Relaxed surfaces of ScZr3N4 (Pm-3m)

Miller indices refer to the conventional cell with roughly a = 4.6 Å. A slab's termination, or an adsorbate's site, needn't be the most stable one. Unless it was free, the lattice is the bulk crystal's, which may come from another functional.

A (100) slab (8 N, 2 Sc and 6 Zr atoms), relaxed in r2SCAN with the first 8 atoms held:
16
Lattice="4.5628 0 0 0 4.5628 0 0 0 21.8442" pbc="T T F"
N 2.281 0 6.245
N 0 2.281 6.245
Sc 0 0 6.319
Zr 2.281 2.281 6.354
N 0 0 8.531
Zr 2.281 0 8.531
Zr 0 2.281 8.531
N 2.281 2.281 8.531
Sc 0 0 10.808
Zr 2.281 2.281 10.775
N 2.281 0 10.857
N 0 2.281 10.857
Zr 2.281 0 12.991
Zr 0 2.281 12.991
N 0 0 13.12
N 2.281 2.281 13.125

A (100) slab with O added as an adsorbate (16 N, 1 O, 4 Sc and 12 Zr atoms), relaxed in r2SCAN with the first 16 atoms held:
33
Lattice="4.5628 4.5628 0 -4.5628 4.5628 0 0 0 21.8442" pbc="T T F"
N 0 0 6.233
N -2.281 2.281 6.205
N 2.281 2.281 6.205
N 0 4.563 6.233
Zr 0 2.281 6.364
Zr -2.281 4.563 6.364
Zr 2.281 4.563 6.364
Zr 0 6.844 6.364
Sc 0 0 8.531
Zr -2.281 2.281 8.531
N 0 2.281 8.531
Zr 2.281 2.281 8.531
N -2.281 4.563 8.531
Sc 0 4.563 8.531
N 2.281 4.563 8.531
N 0 6.844 8.531
Zr 0.04 2.282 10.798
N 2.281 2.282 10.83
Zr 2.281 4.522 10.798
Zr -2.281 4.603 10.798
Zr -0.04 6.844 10.798
N 0 0 10.884
N -2.281 2.281 10.917
N 0 4.563 10.884
Zr -2.281 2.282 13.028
N -0.046 2.282 13.03
N -2.281 4.517 13.031
N 2.281 4.609 13.029
N 0.046 6.845 13.03
Sc 0 0 13.061
Sc 0 4.563 13.061
Zr 2.281 2.283 13.529
O 2.281 2.29 15.302

A (100) slab with O added as an adsorbate (16 N, 1 O, 4 Sc and 12 Zr atoms), relaxed in r2SCAN with the first 16 atoms held:
33
Lattice="4.5628 4.5628 0 -4.5628 4.5628 0 0 0 21.8442" pbc="T T F"
N 0 2.281 6.245
N -2.281 4.563 6.245
N 2.281 4.563 6.245
N 0 6.844 6.245
Sc 0 0 6.319
Sc 0 4.563 6.319
Zr -2.281 2.281 6.354
Zr 2.281 2.281 6.354
N 0 0 8.531
N -2.281 2.281 8.531
Zr 0 2.281 8.531
N 2.281 2.281 8.531
Zr -2.281 4.563 8.531
N 0 4.563 8.531
Zr 2.281 4.563 8.531
Zr 0 6.844 8.531
Zr -2.281 2.332 10.77
Sc -4.529 4.563 10.808
N -2.281 4.563 10.806
Sc -0.034 4.563 10.808
Zr -2.281 6.793 10.77
N 0 2.281 10.904
N 2.281 4.563 10.898
N 0 6.844 10.904
Zr 0 2.281 13.017
Zr 2.281 4.563 12.991
Zr 0 6.844 13.017
N 2.281 2.316 13.061
N 0.042 4.562 13.067
N 4.52 4.562 13.067
N 2.281 6.809 13.062
Zr -2.281 4.563 13.542
O -2.281 4.569 15.316

A (100) slab with O added as an adsorbate (16 N, 1 O, 4 Sc and 12 Zr atoms), relaxed in r2SCAN with the first 16 atoms held:
33
Lattice="4.5628 4.5628 0 -4.5628 4.5628 0 0 0 21.8442" pbc="T T F"
N 0 2.281 6.245
N -2.281 4.563 6.245
N 2.281 4.563 6.245
N 0 6.844 6.245
Sc 0 0 6.319
Sc 0 4.563 6.319
Zr -2.281 2.281 6.354
Zr 2.281 2.281 6.354
N 0 0 8.531
N -2.281 2.281 8.531
Zr 0 2.281 8.531
N 2.281 2.281 8.531
Zr -2.281 4.563 8.531
N 0 4.563 8.531
Zr 2.281 4.563 8.531
Zr 0 6.844 8.531
Zr 2.31 2.31 10.763
Sc 4.538 4.538 10.789
Sc 0.032 4.594 10.82
Zr 2.237 6.8 10.774
N -0.013 2.295 10.862
N -2.268 4.55 10.862
N 2.273 4.563 10.94
N 0 6.836 10.94
N 0.106 0.106 12.908
N 2.173 2.173 12.918
Zr -0.002 2.275 12.955
Zr -2.288 4.561 12.955
N 0.002 4.565 13.158
N 2.271 6.834 13.152
Zr 2.361 4.482 13.286
Zr -0.081 6.924 13.286
O 3.42 3.42 14.675

A (100) slab (16 N, 4 Sc and 12 Zr atoms), relaxed in r2SCAN with the first 16 atoms held:
32
Lattice="4.5628 4.5628 0 -4.5628 4.5628 0 0 0 21.8442" pbc="T T F"
N 0 0 6.233
N -2.281 2.281 6.205
N 2.281 2.281 6.205
N 0 4.563 6.233
Zr 0 2.281 6.364
Zr -2.281 4.563 6.364
Zr 2.281 4.563 6.364
Zr 0 6.844 6.364
Sc 0 0 8.531
Zr -2.281 2.281 8.531
N 0 2.281 8.531
Zr 2.281 2.281 8.531
N -2.281 4.563 8.531
Sc 0 4.563 8.531
N 2.281 4.563 8.531
N 0 6.844 8.531
Zr 0 2.281 10.784
Zr -2.281 4.563 10.784
Zr 2.281 4.563 10.784
Zr 0 6.844 10.784
N 0 0 10.861
N -2.281 2.281 10.867
N 2.281 2.282 10.868
N 0 4.563 10.861
Sc 0 0 13.026
Zr -2.281 2.282 13.003
Zr 2.281 2.281 13.003
Sc 0 4.562 13.026
N 0 2.281 13.094
N -2.281 4.562 13.094
N 2.281 4.562 13.094
N 0 6.844 13.094
